Relaxed structures from a DFT study of an adlayer of CO on Mo(111)

They can include metastable forms and reference structures, such as a clean host or a free molecule. Learned potentials proposed many of the starting structures, and made any amorphous part.

A slab (C21Mo84O21), relaxed in rev-vdW-DF2 with the first 42 atoms held:
126
Lattice="11.7814 0 0 -5.8907 10.203 0 0 0 27.5" pbc="T T F"
Mo 9.257 0.486 6
Mo 1.683 1.943 6
Mo 5.891 3.401 6
Mo -1.683 4.859 6
Mo 2.525 6.316 6
Mo 6.732 7.774 6
Mo -0.841 9.231 6
Mo 6.732 0.972 6.909
Mo -0.841 2.429 6.909
Mo 3.366 3.887 6.909
Mo 7.574 5.344 6.909
Mo 0 6.802 6.909
Mo 4.208 8.26 6.909
Mo -3.366 9.717 6.909
Mo 0 0 7.818
Mo 4.208 1.458 7.818
Mo 8.415 2.915 7.818
Mo 0.842 4.373 7.818
Mo 5.049 5.83 7.818
Mo -2.525 7.288 7.818
Mo 1.683 8.745 7.818
Mo 9.257 0.486 8.727
Mo 1.683 1.943 8.727
Mo 5.891 3.401 8.727
Mo -1.683 4.859 8.727
Mo 2.525 6.316 8.727
Mo 6.732 7.774 8.727
Mo -0.841 9.231 8.727
Mo 6.732 0.972 9.636
Mo -0.841 2.429 9.636
Mo 3.366 3.887 9.636
Mo 7.574 5.344 9.636
Mo 0 6.802 9.636
Mo 4.208 8.26 9.636
Mo -3.366 9.717 9.636
Mo 0 0 10.545
Mo 4.208 1.458 10.545
Mo 8.415 2.915 10.545
Mo 0.842 4.373 10.545
Mo 5.049 5.83 10.545
Mo -2.525 7.288 10.545
Mo 1.683 8.745 10.545
Mo 2.521 6.318 11.403
Mo 9.249 0.489 11.489
Mo 1.672 1.921 11.477
Mo 5.893 3.403 11.482
Mo -1.687 4.862 11.457
Mo 6.73 7.782 11.482
Mo -0.844 9.236 11.497
Mo 3.382 3.84 12.319
Mo 0.005 6.812 12.335
Mo 6.727 0.961 12.383
Mo -0.859 2.421 12.373
Mo 7.588 5.348 12.36
Mo 4.208 8.269 12.368
Mo -3.36 9.706 12.363
Mo 0.831 4.328 13.237
Mo 4.204 1.449 13.3
Mo 8.403 2.929 13.296
Mo 5.057 5.849 13.267
Mo -2.517 7.296 13.306
Mo 1.681 8.784 13.306
Mo 5.806 10.185 13.337
Mo 2.588 6.192 14.017
Mo 1.687 1.937 14.214
Mo 5.914 3.41 14.217
Mo -1.625 4.88 14.221
Mo 6.688 7.797 14.249
Mo 9.272 0.511 14.312
Mo -0.805 9.264 14.45
Mo 3.39 3.817 14.934
Mo 0.175 6.764 14.891
Mo -3.409 9.728 14.9
Mo 6.756 1.05 14.982
Mo -0.797 2.439 14.999
Mo 7.576 5.362 14.991
Mo 3.985 8.195 15.171
C 2.127 6.933 15.934
Mo 1.114 4.436 16.144
Mo 5.255 5.793 16.123
Mo -2.442 7.325 16.089
C -2.438 5.268 16.191
Mo 4.364 1.435 16.26
Mo 8.685 2.961 16.251
C 5.814 8.149 16.322
C -0.209 8.275 16.278
Mo -5.709 10.187 16.276
C 0.692 2.455 16.439
C 4.811 3.796 16.414
Mo 1.661 9.01 16.374
C 8.278 0.952 16.468
C -2.147 9.75 16.523
O -0.578 7.16 16.932
O 2.058 6.167 17.014
C 6.868 5.106 17.162
C 3.631 8.229 17.187
O -2.246 4.629 17.288
O 6.098 7.352 17.282
O 0.989 1.64 17.363
O 5.11 3.062 17.406
O 8.408 0.26 17.545
O -2.258 8.938 17.493
C 5.611 0.661 17.622
C 10.136 2.518 17.59
C 2.287 3.905 17.686
C -4.665 9.475 17.901
C 0.13 4.875 17.967
C 10.897 0.031 18.096
C 3.395 1.348 18.103
C 7.801 2.703 18.131
C 4.65 5.61 18.133
C -2.922 6.867 18.189
O 7.266 5.042 18.271
O 3.788 7.946 18.32
C 1.218 8.258 18.323
O -1.123 2.576 18.622
O 5.991 0.357 18.674
O 2.694 3.764 18.755
O -0.096 5.188 19.042
O -4.387 9.188 18.974
O 10.631 0.029 19.209
O 3.178 1.151 19.208
O 7.568 2.503 19.231
O 4.656 5.489 19.266
O -2.76 6.848 19.315
O 1.006 7.925 19.388

A slab (C22Mo84O22), relaxed in rev-vdW-DF2 with the first 42 atoms held:
128
Lattice="11.7814 0 0 -5.8907 10.203 0 0 0 27.5" pbc="T T F"
Mo 9.257 0.486 6
Mo 1.683 1.943 6
Mo 5.891 3.401 6
Mo -1.683 4.859 6
Mo 2.525 6.316 6
Mo 6.732 7.774 6
Mo -0.841 9.231 6
Mo 6.732 0.972 6.909
Mo -0.841 2.429 6.909
Mo 3.366 3.887 6.909
Mo 7.574 5.344 6.909
Mo 0 6.802 6.909
Mo 4.208 8.26 6.909
Mo -3.366 9.717 6.909
Mo 0 0 7.818
Mo 4.208 1.458 7.818
Mo 8.415 2.915 7.818
Mo 0.842 4.373 7.818
Mo 5.049 5.83 7.818
Mo -2.525 7.288 7.818
Mo 1.683 8.745 7.818
Mo 9.257 0.486 8.727
Mo 1.683 1.943 8.727
Mo 5.891 3.401 8.727
Mo -1.683 4.859 8.727
Mo 2.525 6.316 8.727
Mo 6.732 7.774 8.727
Mo -0.841 9.231 8.727
Mo 6.732 0.972 9.636
Mo -0.841 2.429 9.636
Mo 3.366 3.887 9.636
Mo 7.574 5.344 9.636
Mo 0 6.802 9.636
Mo 4.208 8.26 9.636
Mo -3.366 9.717 9.636
Mo 0 0 10.545
Mo 4.208 1.458 10.545
Mo 8.415 2.915 10.545
Mo 0.842 4.373 10.545
Mo 5.049 5.83 10.545
Mo -2.525 7.288 10.545
Mo 1.683 8.745 10.545
Mo -1.674 4.848 11.319
Mo 9.247 0.492 11.5
Mo 1.691 1.935 11.477
Mo 5.873 3.4 11.477
Mo 2.548 6.307 11.489
Mo 6.71 7.782 11.46
Mo -0.851 9.253 11.483
Mo 7.565 5.325 12.347
Mo 0.012 6.836 12.292
Mo 6.712 0.969 12.374
Mo -0.81 2.38 12.393
Mo 3.389 3.868 12.407
Mo 4.184 8.269 12.395
Mo -3.38 9.741 12.404
Mo -2.552 7.349 13.235
Mo 11.739 0.058 13.306
Mo 8.38 2.894 13.285
Mo 0.899 4.317 13.292
Mo 1.669 8.747 13.326
Mo 4.17 1.448 13.353
Mo 5.081 5.81 13.406
Mo -1.579 4.808 13.791
Mo 6.68 7.758 14.117
Mo 2.38 6.332 14.203
Mo 9.257 0.502 14.272
Mo 1.702 1.956 14.345
Mo 5.971 3.359 14.285
Mo -0.846 9.239 14.289
Mo -0.101 6.763 14.851
Mo 6.697 0.872 15.011
Mo 8.048 5.428 15.025
Mo 4.281 8.293 15.032
Mo -1.038 2.635 15.14
Mo 3.519 4.008 15.135
Mo -3.468 9.551 15.058
C 4.08 6.059 15.392
C -1.631 5.433 15.773
C -4.117 7.349 16.006
Mo 0.044 0.071 16.051
Mo 4.289 1.359 16.252
C 0.796 2.14 16.314
Mo 0.958 4.2 16.345
Mo 7.983 2.868 16.421
Mo 5.914 5.444 16.402
Mo -2.08 7.368 16.378
Mo 1.795 8.613 16.362
C 5.344 3.524 16.467
O -1.101 4.41 16.505
C 1.195 6.697 16.498
O 4.407 6.792 16.517
C -1.94 9.557 16.497
C 7.984 0.804 16.619
O 6.911 7.21 17.084
C 2.88 4.178 17.196
C 8.038 4.754 17.231
O 0.833 1.467 17.428
C 9.654 2.516 17.47
O 5.103 2.824 17.522
O 1.106 5.911 17.499
C -4.606 9.422 17.48
O 8.33 0.052 17.557
O -1.743 8.904 17.611
C 5.506 0.745 17.754
C 2.942 7.792 17.83
C 4.916 9.805 17.778
C 3.185 1.452 18.057
C 0.762 8.452 18.142
O 3.339 4.471 18.248
O 8.334 5.323 18.258
C -1.572 6.455 18.311
O 10.305 2.356 18.424
C 7.556 2.739 18.377
C 0.758 3.709 18.382
C 5.686 5.282 18.522
O -4.137 9.277 18.526
O 5.925 0.603 18.817
O 3.331 7.362 18.821
O 4.721 9.687 18.906
O 2.986 1.551 19.179
O 0.506 8.234 19.238
O -1.175 6.124 19.323
O 7.484 2.756 19.521
O 0.81 3.656 19.517
O 5.674 5.291 19.659
C -3.844 7.486 21.025
O 6.918 7.79 21.416

A slab (C22Mo84O22), relaxed in rev-vdW-DF2 with the first 42 atoms held:
128
Lattice="11.7814 0 0 -5.8907 10.203 0 0 0 27.5" pbc="T T F"
Mo 9.257 0.486 6
Mo 1.683 1.943 6
Mo 5.891 3.401 6
Mo -1.683 4.859 6
Mo 2.525 6.316 6
Mo 6.732 7.774 6
Mo -0.841 9.231 6
Mo 6.732 0.972 6.909
Mo -0.841 2.429 6.909
Mo 3.366 3.887 6.909
Mo 7.574 5.344 6.909
Mo 0 6.802 6.909
Mo 4.208 8.26 6.909
Mo -3.366 9.717 6.909
Mo 0 0 7.818
Mo 4.208 1.458 7.818
Mo 8.415 2.915 7.818
Mo 0.842 4.373 7.818
Mo 5.049 5.83 7.818
Mo -2.525 7.288 7.818
Mo 1.683 8.745 7.818
Mo 9.257 0.486 8.727
Mo 1.683 1.943 8.727
Mo 5.891 3.401 8.727
Mo -1.683 4.859 8.727
Mo 2.525 6.316 8.727
Mo 6.732 7.774 8.727
Mo -0.841 9.231 8.727
Mo 6.732 0.972 9.636
Mo -0.841 2.429 9.636
Mo 3.366 3.887 9.636
Mo 7.574 5.344 9.636
Mo 0 6.802 9.636
Mo 4.208 8.26 9.636
Mo -3.366 9.717 9.636
Mo 0 0 10.545
Mo 4.208 1.458 10.545
Mo 8.415 2.915 10.545
Mo 0.842 4.373 10.545
Mo 5.049 5.83 10.545
Mo -2.525 7.288 10.545
Mo 1.683 8.745 10.545
Mo 5.888 3.407 11.401
Mo 2.518 6.328 11.414
Mo 9.258 0.489 11.481
Mo 1.68 1.916 11.481
Mo -1.69 4.867 11.486
Mo 6.74 7.779 11.491
Mo -0.844 9.228 11.506
Mo 3.337 3.855 12.272
Mo 6.737 0.964 12.357
Mo -0.849 2.421 12.379
Mo 7.586 5.354 12.387
Mo 0.002 6.81 12.356
Mo 4.206 8.278 12.386
Mo -3.355 9.695 12.381
Mo 4.198 1.421 13.327
Mo 8.423 2.93 13.307
Mo 0.838 4.336 13.251
Mo 5.049 5.907 13.279
Mo -2.537 7.279 13.348
Mo 1.701 8.783 13.311
Mo 5.859 10.178 13.337
Mo 5.745 3.456 13.946
Mo 2.579 6.171 14.045
Mo 1.732 1.943 14.22
Mo 9.316 0.482 14.341
Mo -1.612 4.891 14.277
Mo 6.692 7.774 14.285
Mo -0.785 9.279 14.401
Mo 6.786 1.098 14.946
Mo 0.192 6.78 14.921
Mo -0.736 2.472 14.984
Mo 3.413 3.809 14.957
Mo 7.549 5.155 15.025
Mo -3.354 9.742 14.986
Mo 3.965 8.158 15.214
C 6.929 3.134 15.623
C 2.126 6.962 15.973
Mo -2.475 7.309 16.123
C -0.272 8.341 16.242
C 8.463 0.836 16.341
Mo 8.928 2.901 16.348
Mo 1.158 4.476 16.269
C -2.551 5.259 16.279
Mo 5.135 5.688 16.323
C 5.816 8.131 16.308
Mo -5.725 10.17 16.259
C 0.8 2.497 16.407
Mo 1.621 9.041 16.364
O 6.25 2.34 16.546
Mo 4.309 1.458 16.632
C -2.231 9.727 16.704
C 4.287 3.918 16.827
O -0.606 7.238 16.935
O 2.106 6.187 17.064
O 6.123 7.305 17.236
C 3.645 8.297 17.201
O 1.015 1.609 17.287
O -2.355 4.614 17.391
O 8.302 0.287 17.52
C 6.423 4.909 17.574
O -2.29 8.871 17.628
C -1.341 2.596 17.765
O 4.361 3.198 17.862
C -0.04 5.14 17.902
C -4.792 9.44 17.927
C 10.837 0.153 18.042
C -3.212 6.843 18.034
C 1.869 3.945 18.118
C 5.338 0.687 18.167
C 3.101 1.282 18.249
C 4.362 5.798 18.262
C 1.182 8.329 18.315
C 8.138 2.513 18.391
O 3.79 8.086 18.352
O 6.93 4.578 18.562
O -0.83 2.776 18.785
O -0.33 5.536 18.937
O -4.553 9.122 19.002
O 10.547 0.197 19.152
O 5.751 0.396 19.203
O 2.055 3.787 19.237
O -3.283 6.691 19.163
O 2.779 1.165 19.347
O 4.173 5.626 19.378
O 1.013 8.027 19.398
O 7.973 2.275 19.492

A slab (C22Mo84O22), relaxed in rev-vdW-DF2 with the first 42 atoms held:
128
Lattice="11.7814 0 0 -5.8907 10.203 0 0 0 27.5" pbc="T T F"
Mo 9.257 0.486 6
Mo 1.683 1.943 6
Mo 5.891 3.401 6
Mo -1.683 4.859 6
Mo 2.525 6.316 6
Mo 6.732 7.774 6
Mo -0.841 9.231 6
Mo 6.732 0.972 6.909
Mo -0.841 2.429 6.909
Mo 3.366 3.887 6.909
Mo 7.574 5.344 6.909
Mo 0 6.802 6.909
Mo 4.208 8.26 6.909
Mo -3.366 9.717 6.909
Mo 0 0 7.818
Mo 4.208 1.458 7.818
Mo 8.415 2.915 7.818
Mo 0.842 4.373 7.818
Mo 5.049 5.83 7.818
Mo -2.525 7.288 7.818
Mo 1.683 8.745 7.818
Mo 9.257 0.486 8.727
Mo 1.683 1.943 8.727
Mo 5.891 3.401 8.727
Mo -1.683 4.859 8.727
Mo 2.525 6.316 8.727
Mo 6.732 7.774 8.727
Mo -0.841 9.231 8.727
Mo 6.732 0.972 9.636
Mo -0.841 2.429 9.636
Mo 3.366 3.887 9.636
Mo 7.574 5.344 9.636
Mo 0 6.802 9.636
Mo 4.208 8.26 9.636
Mo -3.366 9.717 9.636
Mo 0 0 10.545
Mo 4.208 1.458 10.545
Mo 8.415 2.915 10.545
Mo 0.842 4.373 10.545
Mo 5.049 5.83 10.545
Mo -2.525 7.288 10.545
Mo 1.683 8.745 10.545
Mo 5.882 3.409 11.447
Mo -1.673 4.856 11.368
Mo 6.72 7.782 11.445
Mo 9.259 0.487 11.486
Mo 1.691 1.927 11.481
Mo 2.544 6.308 11.489
Mo -0.847 9.242 11.462
Mo -0.013 6.82 12.318
Mo 6.709 0.965 12.372
Mo -0.803 2.375 12.373
Mo 3.388 3.866 12.39
Mo 7.573 5.344 12.36
Mo 4.198 8.25 12.373
Mo -3.358 9.743 12.388
Mo 11.768 0.019 13.304
Mo 4.168 1.41 13.345
Mo 8.401 2.919 13.27
Mo 0.884 4.323 13.29
Mo -2.567 7.365 13.3
Mo 1.673 8.772 13.28
Mo 5.096 5.79 13.407
Mo -1.635 4.801 13.873
Mo 6.725 7.834 14.105
Mo 9.254 0.491 14.243
Mo 5.956 3.381 14.193
Mo 2.351 6.366 14.202
Mo 1.713 1.965 14.343
Mo -0.856 9.214 14.343
Mo -0.106 6.804 14.893
Mo 6.726 0.892 15.023
Mo 3.438 3.854 15.006
Mo -0.908 2.531 15.104
Mo 4.308 8.179 15.058
Mo 7.881 5.517 15.151
C 4.071 5.997 15.289
Mo -3.452 9.6 15.275
C -1.766 5.586 15.772
Mo -0.034 0.111 15.992
C -4.149 7.58 16.124
Mo 8.208 2.761 16.221
C 6.069 3.013 16.207
Mo 1.923 8.678 16.199
Mo 4.396 1.47 16.263
O -1.065 4.485 16.279
C 1.369 6.733 16.346
Mo 1.035 4.135 16.437
Mo 5.817 6.212 16.407
C -1.504 9.464 16.381
C 8.291 0.733 16.45
C 0.83 2.155 16.474
O 4.104 5.245 16.456
Mo -2.115 7.403 16.685
C 8.086 4.743 17.11
O 6.79 7.64 17.245
C 3.519 7.786 17.177
C 9.946 2.395 17.291
O 5.35 3.137 17.262
C -3.803 9.793 17.26
O 8.627 0.004 17.43
O 1.372 5.949 17.366
O 0.811 1.365 17.475
C 2.693 3.893 17.566
O -1.242 9.02 17.59
C 5.752 0.836 17.689
C 5.172 9.636 17.864
C 3.579 1.462 18.187
C 7.827 2.676 18.191
O 8.321 5.131 18.23
C -0.984 6.457 18.214
O 3.836 7.234 18.174
C 1.282 8.407 18.15
O 10.402 2.217 18.36
O -3.796 9.624 18.411
C 0.599 3.737 18.456
O 3.291 4.082 18.544
C 5.731 5.594 18.599
O 6.261 0.642 18.702
C -3.063 7.279 18.668
O 5.096 9.506 18.998
O -0.656 6.079 19.245
O 3.436 1.523 19.321
O 7.753 2.717 19.333
O 1.2 8.231 19.276
O 0.628 3.598 19.587
O 5.707 5.385 19.712
O -3.355 7.353 19.77

A slab (C22Mo84O22), relaxed in rev-vdW-DF2 with the first 42 atoms held:
128
Lattice="11.7814 0 0 -5.8907 10.203 0 0 0 27.5" pbc="T T F"
Mo 9.257 0.486 6
Mo 1.683 1.943 6
Mo 5.891 3.401 6
Mo -1.683 4.859 6
Mo 2.525 6.316 6
Mo 6.732 7.774 6
Mo -0.841 9.231 6
Mo 6.732 0.972 6.909
Mo -0.841 2.429 6.909
Mo 3.366 3.887 6.909
Mo 7.574 5.344 6.909
Mo 0 6.802 6.909
Mo 4.208 8.26 6.909
Mo -3.366 9.717 6.909
Mo 0 0 7.818
Mo 4.208 1.458 7.818
Mo 8.415 2.915 7.818
Mo 0.842 4.373 7.818
Mo 5.049 5.83 7.818
Mo -2.525 7.288 7.818
Mo 1.683 8.745 7.818
Mo 9.257 0.486 8.727
Mo 1.683 1.943 8.727
Mo 5.891 3.401 8.727
Mo -1.683 4.859 8.727
Mo 2.525 6.316 8.727
Mo 6.732 7.774 8.727
Mo -0.841 9.231 8.727
Mo 6.732 0.972 9.636
Mo -0.841 2.429 9.636
Mo 3.366 3.887 9.636
Mo 7.574 5.344 9.636
Mo 0 6.802 9.636
Mo 4.208 8.26 9.636
Mo -3.366 9.717 9.636
Mo 0 0 10.545
Mo 4.208 1.458 10.545
Mo 8.415 2.915 10.545
Mo 0.842 4.373 10.545
Mo 5.049 5.83 10.545
Mo -2.525 7.288 10.545
Mo 1.683 8.745 10.545
Mo -1.672 4.852 11.398
Mo 9.26 0.467 11.482
Mo 1.689 1.933 11.489
Mo 5.879 3.415 11.459
Mo 2.535 6.32 11.471
Mo 6.715 7.771 11.503
Mo -0.846 9.253 11.473
Mo 7.593 5.337 12.342
Mo -0.031 6.816 12.317
Mo 6.73 0.992 12.366
Mo -0.828 2.35 12.361
Mo 3.377 3.887 12.364
Mo 4.209 8.249 12.419
Mo -3.383 9.742 12.369
Mo 8.392 2.912 13.234
Mo 4.204 1.486 13.297
Mo 0.867 4.319 13.269
Mo -2.555 7.348 13.262
Mo 1.66 8.786 13.3
Mo 5.09 5.822 13.41
Mo 5.875 10.178 13.352
Mo -1.568 4.75 13.981
Mo 2.283 6.373 14.142
Mo 5.96 3.4 14.209
Mo -0.827 9.285 14.201
Mo 9.276 0.417 14.279
Mo 1.69 1.965 14.308
Mo 6.806 7.766 14.296
Mo -0.172 6.889 14.911
Mo 6.746 0.938 15.001
Mo -0.956 2.368 14.985
Mo 3.451 3.945 15.03
Mo 7.974 5.447 15.024
Mo -3.338 9.72 14.989
Mo 4.323 8.155 15.089
C 3.874 5.987 15.317
C -1.724 5.57 15.913
Mo 4.354 1.426 16.178
Mo 8.297 2.942 16.21
C 5.232 3.613 16.314
Mo 0.837 4.347 16.315
Mo 1.864 8.746 16.311
Mo -5.68 10.165 16.317
C 8.255 0.873 16.449
C 0.631 2.351 16.356
Mo 5.818 5.538 16.389
C 1.323 6.817 16.391
Mo -2.316 7.433 16.441
O 4.068 6.557 16.516
C 5.992 8.169 16.486
C -2.063 9.668 16.601
O -1.108 4.82 16.837
C 7.745 4.84 17.033
C 2.823 4.084 17.073
O 0.879 1.62 17.389
O 5.211 2.909 17.39
O 1.395 6.019 17.383
O 6.249 7.35 17.42
O 8.498 0.173 17.467
C 5.682 0.772 17.533
C 9.819 2.727 17.473
O -1.887 9.029 17.685
C 3.117 8.031 17.762
C -4.515 9.646 17.894
C 3.363 1.566 18.041
C -1.168 6.721 18.047
C 7.67 2.8 18.117
O 3.284 4.316 18.142
C 4.996 10.147 18.115
O 8.229 5.278 18.222
C 0.932 8.588 18.169
C -3.299 6.671 18.343
C 0.752 3.897 18.393
O -1.377 2.583 18.47
C 5.571 5.173 18.496
O 6.097 0.676 18.608
O 3.591 7.691 18.752
O -0.722 6.376 19.045
O -4.128 9.547 18.965
O 3.186 1.654 19.165
O 4.735 10.122 19.227
O 7.526 2.792 19.257
O 0.774 8.442 19.292
O -3.459 7.156 19.422
O 0.872 3.836 19.52
O 5.57 5.12 19.63

A slab (C23Mo84O23), relaxed in rev-vdW-DF2 with the first 42 atoms held:
130
Lattice="11.7814 0 0 -5.8907 10.203 0 0 0 27.5" pbc="T T F"
Mo 9.257 0.486 6
Mo 1.683 1.943 6
Mo 5.891 3.401 6
Mo -1.683 4.859 6
Mo 2.525 6.316 6
Mo 6.732 7.774 6
Mo -0.841 9.231 6
Mo 6.732 0.972 6.909
Mo -0.841 2.429 6.909
Mo 3.366 3.887 6.909
Mo 7.574 5.344 6.909
Mo 0 6.802 6.909
Mo 4.208 8.26 6.909
Mo -3.366 9.717 6.909
Mo 0 0 7.818
Mo 4.208 1.458 7.818
Mo 8.415 2.915 7.818
Mo 0.842 4.373 7.818
Mo 5.049 5.83 7.818
Mo -2.525 7.288 7.818
Mo 1.683 8.745 7.818
Mo 9.257 0.486 8.727
Mo 1.683 1.943 8.727
Mo 5.891 3.401 8.727
Mo -1.683 4.859 8.727
Mo 2.525 6.316 8.727
Mo 6.732 7.774 8.727
Mo -0.841 9.231 8.727
Mo 6.732 0.972 9.636
Mo -0.841 2.429 9.636
Mo 3.366 3.887 9.636
Mo 7.574 5.344 9.636
Mo 0 6.802 9.636
Mo 4.208 8.26 9.636
Mo -3.366 9.717 9.636
Mo 0 0 10.545
Mo 4.208 1.458 10.545
Mo 8.415 2.915 10.545
Mo 0.842 4.373 10.545
Mo 5.049 5.83 10.545
Mo -2.525 7.288 10.545
Mo 1.683 8.745 10.545
Mo 9.237 0.483 11.449
Mo 1.718 1.949 11.418
Mo 6.709 7.731 11.413
Mo -0.843 9.257 11.449
Mo 5.886 3.418 11.515
Mo -1.672 4.843 11.455
Mo 2.524 6.324 11.465
Mo -0.795 2.424 12.308
Mo -3.366 9.684 12.298
Mo 6.721 0.982 12.392
Mo 3.396 3.894 12.413
Mo 7.586 5.293 12.424
Mo -0.052 6.826 12.393
Mo 4.172 8.273 12.371
Mo -5.87 10.2 13.185
Mo 8.41 2.915 13.308
Mo 0.873 4.336 13.316
Mo -2.527 7.297 13.281
Mo 4.253 1.504 13.352
Mo 1.599 8.794 13.44
Mo 5.012 5.8 13.458
Mo 2.379 6.391 14.045
Mo 6.715 7.757 14.016
Mo 9.295 0.576 14.076
Mo 1.853 1.833 14.065
Mo -1.023 9.3 14.143
Mo -1.601 4.77 14.159
Mo 5.931 3.398 14.411
Mo -0.444 2.242 14.976
Mo 7.805 5.428 15.048
Mo 4.294 8.498 14.989
Mo -3.535 9.605 15.028
Mo 6.713 0.934 15.141
Mo -0.046 6.767 15.117
Mo 3.198 3.999 15.284
C 3.881 6.105 15.383
C 0.667 9.016 15.635
C 6.43 8.499 15.944
C 1.524 2.598 16.035
O -0.642 8.58 16.026
C 8.548 0.656 16.11
Mo 8.96 2.743 16.17
O 6.643 7.131 16.188
C -1.884 5.42 16.253
Mo 5.506 5.314 16.41
O 4 6.983 16.493
Mo 4.014 1.306 16.579
Mo 0.451 4.314 16.591
C 7.365 4.055 16.662
O 3.22 9.827 16.713
C 4.661 3.543 16.765
Mo -2.201 7.372 16.81
C 10.727 1.78 16.876
Mo 2.084 7.974 16.858
C -3.042 9.578 17.026
O 1.967 1.847 17.099
O -1.688 4.4 17.108
Mo 0.695 0.017 17.199
C 6.088 0.983 17.153
C 0.949 6.39 17.166
C 2.429 4.492 17.271
O 4.672 2.88 17.826
O 7.01 4.355 17.819
O -0.724 1.361 18.005
C -3.686 6.844 18.04
O -2.427 8.98 18.021
O 0.406 5.794 18.139
O 6.645 1.078 18.2
C 8.71 2.406 18.201
C 5.495 8.924 18.164
C 0.831 8.723 18.274
O 2.868 4.691 18.358
C 0.51 3.469 18.516
C 4.044 0.912 18.61
C 5.085 5.454 18.597
C -1.526 6.809 18.653
C 2.616 7.427 18.802
O 4.964 8.233 18.93
O 7.441 6.764 18.986
C -4.544 10.032 19.069
O 0.238 8.906 19.243
O 8.793 2.393 19.339
O 0.623 3.239 19.627
O 4.152 0.916 19.744
O 5.132 5.353 19.728
O -1.475 6.607 19.784
O 2.598 7.09 19.895
O -4.309 9.871 20.185
